Relaxed surfaces of AgTa4S8 (P63mc)

Miller indices refer to the conventional cell with roughly a = 6.7 Å, c = 14.2 Å. A slab's termination, or an adsorbate's site, needn't be the most stable one. Unless it was free, the lattice is the bulk crystal's, which may come from another functional.

A (0001) slab (4 Ag, 32 S and 16 Ta atoms), relaxed in r2SCAN with the first 26 atoms held:
52
Lattice="6.7045 0 0 0 11.6177 0 0 0 26.8707" pbc="T T F"
S 0 1.938 6.242
S 3.352 1.934 6.18
S 1.673 4.822 6.21
S 5.031 4.822 6.21
S 0 7.743 6.18
S 3.352 7.747 6.242
S 1.679 10.631 6.21
S 5.026 10.631 6.21
Ta 1.704 0.939 7.737
Ta 5 0.939 7.737
Ta 3.352 3.869 7.737
Ta 1.648 6.748 7.737
Ta 5.056 6.748 7.737
Ta 0 9.678 7.737
Ta 0 3.896 7.766
Ta 3.352 9.705 7.766
S 0 1.902 9.306
S 3.352 1.934 9.25
S 1.704 4.847 9.327
S 5.001 4.847 9.327
S 0 7.743 9.25
S 3.352 7.71 9.306
S 1.649 10.656 9.327
S 5.056 10.656 9.327
Ag 0 3.841 11.018
Ag 3.352 9.649 11.018
S 1.676 1.015 13.369
S 5.028 1.015 13.369
S 0 3.899 13.407
S 3.352 3.9 13.401
S 1.676 6.823 13.369
S 5.029 6.823 13.369
S 0 9.709 13.401
S 3.352 9.708 13.407
Ta 0 1.928 14.923
Ta 3.352 1.941 14.902
Ta 1.684 4.921 14.918
Ta 5.021 4.921 14.918
Ta 3.352 7.736 14.923
Ta 0 7.75 14.902
Ta 1.668 10.73 14.918
Ta 5.036 10.73 14.918
S 0 3.901 16.432
S 3.352 9.71 16.432
S 1.639 0.988 16.498
S 5.065 0.988 16.498
S 3.352 3.947 16.459
S 1.713 6.796 16.498
S 4.991 6.796 16.498
S 0 9.756 16.459
Ag 3.352 2.012 18.069
Ag 0 7.821 18.069

A (0001) slab (4 Ag, 32 S and 16 Ta atoms), relaxed in r2SCAN with the first 26 atoms held:
52
Lattice="6.7045 0 0 0 11.6177 0 0 0 26.8707" pbc="T T F"
Ag 3.352 1.964 6.311
Ag 0 7.772 6.311
S 1.636 0.954 7.878
S 5.068 0.954 7.878
S 3.352 3.92 7.904
S 1.716 6.763 7.878
S 4.988 6.763 7.878
S 0 9.729 7.904
S 0 3.871 7.962
S 3.352 9.68 7.962
Ta 0 1.881 9.462
Ta 3.352 1.925 9.453
Ta 1.707 4.89 9.463
Ta 4.997 4.89 9.463
Ta 0 7.734 9.453
Ta 3.352 7.69 9.462
Ta 1.645 10.699 9.463
Ta 5.06 10.699 9.463
S 1.686 0.984 11.018
S 5.018 0.984 11.018
S 0 3.877 10.97
S 3.352 3.865 10.999
S 1.666 6.793 11.018
S 5.038 6.793 11.018
S 0 9.674 10.999
S 3.352 9.686 10.97
Ag 0 3.887 13.362
Ag 3.352 9.696 13.362
S 0 1.904 15.032
S 3.352 1.948 14.956
S 1.715 4.874 15.032
S 4.989 4.874 15.032
S 3.352 7.713 15.032
S 0 7.757 14.956
S 1.637 10.683 15.032
S 5.067 10.683 15.032
Ta 1.749 1.021 16.569
Ta 4.955 1.021 16.569
Ta 3.352 3.801 16.57
Ta 0 3.885 16.571
Ta 1.603 6.83 16.569
Ta 5.102 6.83 16.569
Ta 0 9.61 16.57
Ta 3.352 9.693 16.571
S 0 1.933 18.078
S 1.689 4.86 18.079
S 5.015 4.86 18.079
S 3.352 7.742 18.078
S 1.663 10.669 18.079
S 5.042 10.669 18.079
S 3.352 1.948 18.17
S 0 7.757 18.17

A (0001) slab with F added as an adsorbate (4 Ag, 1 F, 32 S and 16 Ta atoms, net moment 0.1 μB), relaxed in r2SCAN with the first 26 atoms held:
53
Lattice="6.7045 0 0 0 11.6177 0 0 0 26.8707" pbc="T T F"
S 0 1.938 6.242
S 3.352 1.934 6.18
S 1.673 4.822 6.21
S 5.031 4.822 6.21
S 0 7.743 6.18
S 3.352 7.747 6.242
S 1.679 10.631 6.21
S 5.026 10.631 6.21
Ta 1.704 0.939 7.737
Ta 5 0.939 7.737
Ta 3.352 3.869 7.737
Ta 1.648 6.748 7.737
Ta 5.056 6.748 7.737
Ta 0 9.678 7.737
Ta 0 3.896 7.766
Ta 3.352 9.705 7.766
S 0 1.902 9.306
S 3.352 1.934 9.25
S 1.704 4.847 9.327
S 5.001 4.847 9.327
S 0 7.743 9.25
S 3.352 7.71 9.306
S 1.649 10.656 9.327
S 5.056 10.656 9.327
Ag 0 3.841 11.018
Ag 3.352 9.649 11.018
S 1.68 0.973 13.342
S 5.024 0.973 13.342
S 1.67 6.77 13.349
S 5.035 6.77 13.349
S 0 3.875 13.411
S 3.352 3.87 13.383
S 0 9.642 13.383
S 3.352 9.654 13.399
Ta 0 1.88 14.902
Ta 3.352 1.923 14.879
Ta 1.709 4.89 14.927
Ta 4.995 4.89 14.927
Ta 0 7.686 14.924
Ta 3.352 7.654 14.921
Ta 1.646 10.685 14.886
Ta 5.058 10.685 14.886
S 0 3.858 16.406
S 0 9.66 16.449
S 3.352 9.677 16.386
S 1.66 0.957 16.463
S 5.045 0.957 16.463
S 3.352 3.874 16.476
S 1.669 6.777 16.491
S 5.035 6.777 16.491
Ag 3.352 1.883 18.213
Ag 0 10.916 18.437
F 0 0.861 19.696

A (0001) slab with F added as an adsorbate (4 Ag, 1 F, 32 S and 16 Ta atoms), relaxed in r2SCAN with the first 26 atoms held:
53
Lattice="6.7045 0 0 0 11.6177 0 0 0 26.8707" pbc="T T F"
S 0 1.938 6.242
S 3.352 1.934 6.18
S 1.673 4.822 6.21
S 5.031 4.822 6.21
S 0 7.743 6.18
S 3.352 7.747 6.242
S 1.679 10.631 6.21
S 5.026 10.631 6.21
Ta 1.704 0.939 7.737
Ta 5 0.939 7.737
Ta 3.352 3.869 7.737
Ta 1.648 6.748 7.737
Ta 5.056 6.748 7.737
Ta 0 9.678 7.737
Ta 0 3.896 7.766
Ta 3.352 9.705 7.766
S 0 1.902 9.306
S 3.352 1.934 9.25
S 1.704 4.847 9.327
S 5.001 4.847 9.327
S 0 7.743 9.25
S 3.352 7.71 9.306
S 1.649 10.656 9.327
S 5.056 10.656 9.327
Ag 0 3.841 11.018
Ag 3.352 9.649 11.018
S 1.667 0.911 13.31
S 4.998 0.896 13.295
S 1.659 6.717 13.338
S 5.032 6.724 13.348
S 3.338 3.817 13.374
S 6.694 3.834 13.399
S 3.349 9.607 13.411
S 6.69 9.594 13.37
Ta 6.66 1.816 14.85
Ta 3.35 1.857 14.854
Ta 1.705 4.845 14.923
Ta 4.977 4.834 14.919
Ta 3.336 7.59 14.912
Ta 0.003 7.651 14.919
Ta 1.613 10.628 14.877
Ta 5.069 10.651 14.897
S 1.631 0.961 16.389
S 6.691 3.796 16.382
S 3.363 9.606 16.379
S 5.021 0.915 16.452
S 3.343 3.804 16.472
S 1.66 6.722 16.493
S 5.031 6.723 16.477
S 6.683 9.601 16.477
Ag 1.63 10.579 18.165
Ag 3.235 2.098 18.289
F 2.581 0.416 19.458

A (0001) slab with F added as an adsorbate (4 Ag, 1 F, 32 S and 16 Ta atoms), relaxed in r2SCAN with the first 26 atoms held:
53
Lattice="6.7045 0 0 0 11.6177 0 0 0 26.8707" pbc="T T F"
Ag 3.352 1.964 6.311
Ag 0 7.772 6.311
S 1.636 0.954 7.878
S 5.068 0.954 7.878
S 3.352 3.92 7.904
S 1.716 6.763 7.878
S 4.988 6.763 7.878
S 0 9.729 7.904
S 0 3.871 7.962
S 3.352 9.68 7.962
Ta 0 1.881 9.462
Ta 3.352 1.925 9.453
Ta 1.707 4.89 9.463
Ta 4.997 4.89 9.463
Ta 0 7.734 9.453
Ta 3.352 7.69 9.462
Ta 1.645 10.699 9.463
Ta 5.06 10.699 9.463
S 1.686 0.984 11.018
S 5.018 0.984 11.018
S 0 3.877 10.97
S 3.352 3.865 10.999
S 1.666 6.793 11.018
S 5.038 6.793 11.018
S 0 9.674 10.999
S 3.352 9.686 10.97
Ag 3.275 9.684 13.348
Ag 6.612 3.796 13.357
S 3.248 1.853 14.938
S 6.611 1.798 14.974
S 4.881 4.843 14.961
S 3.265 7.671 14.988
S 6.582 7.718 14.955
S 1.535 10.627 15.005
S 4.961 10.62 15.039
S 1.596 4.808 15.172
Ta 3.371 3.681 16.532
Ta 6.467 3.721 16.523
Ta 4.957 6.754 16.546
Ta 1.533 6.9 16.543
Ta 1.614 0.933 16.552
Ta 4.883 0.969 16.557
Ta 3.224 9.632 16.56
Ta 6.625 9.583 16.567
S 1.572 4.788 17.828
S 3.246 1.873 18.149
S 6.614 1.864 18.091
S 4.923 4.808 18.086
S 3.267 7.696 18.091
S 6.585 7.699 18.145
S 1.57 10.624 18.09
S 4.929 10.608 18.067
F 1.566 4.778 19.44

A (0001) slab with F added as an adsorbate (4 Ag, 1 F, 32 S and 16 Ta atoms, net moment 0.7 μB), relaxed in r2SCAN with the first 26 atoms held:
53
Lattice="6.7045 0 0 0 11.6177 0 0 0 26.8707" pbc="T T F"
S 0 1.938 6.242
S 3.352 1.934 6.18
S 1.673 4.822 6.21
S 5.031 4.822 6.21
S 0 7.743 6.18
S 3.352 7.747 6.242
S 1.679 10.631 6.21
S 5.026 10.631 6.21
Ta 1.704 0.939 7.737
Ta 5 0.939 7.737
Ta 3.352 3.869 7.737
Ta 1.648 6.748 7.737
Ta 5.056 6.748 7.737
Ta 0 9.678 7.737
Ta 0 3.896 7.766
Ta 3.352 9.705 7.766
S 0 1.902 9.306
S 3.352 1.934 9.25
S 1.704 4.847 9.327
S 5.001 4.847 9.327
S 0 7.743 9.25
S 3.352 7.71 9.306
S 1.649 10.656 9.327
S 5.056 10.656 9.327
Ag 0 3.841 11.018
Ag 3.352 9.649 11.018
S 1.69 0.981 13.324
S 5.023 0.981 13.319
S 1.682 6.804 13.329
S 0.009 9.688 13.329
S 0.008 3.88 13.404
S 3.358 3.868 13.365
S 5.038 6.812 13.36
S 3.358 9.696 13.404
Ta 0.001 1.855 14.893
Ta 3.36 1.913 14.891
Ta 1.73 4.917 14.886
Ta 4.987 4.901 14.883
Ta 3.339 7.708 14.908
Ta 0.025 7.769 14.881
Ta 1.619 10.705 14.902
Ta 5.099 10.706 14.897
S 6.703 3.87 16.372
S 0.006 9.679 16.448
S 3.36 9.705 16.378
S 1.691 0.987 16.46
S 5.023 0.979 16.458
S 3.385 3.856 16.452
S 1.671 6.821 16.471
S 5.046 6.809 16.464
Ag 2.058 4.544 18.322
Ag 6.025 6.124 18.505
F 0.726 5.271 19.812
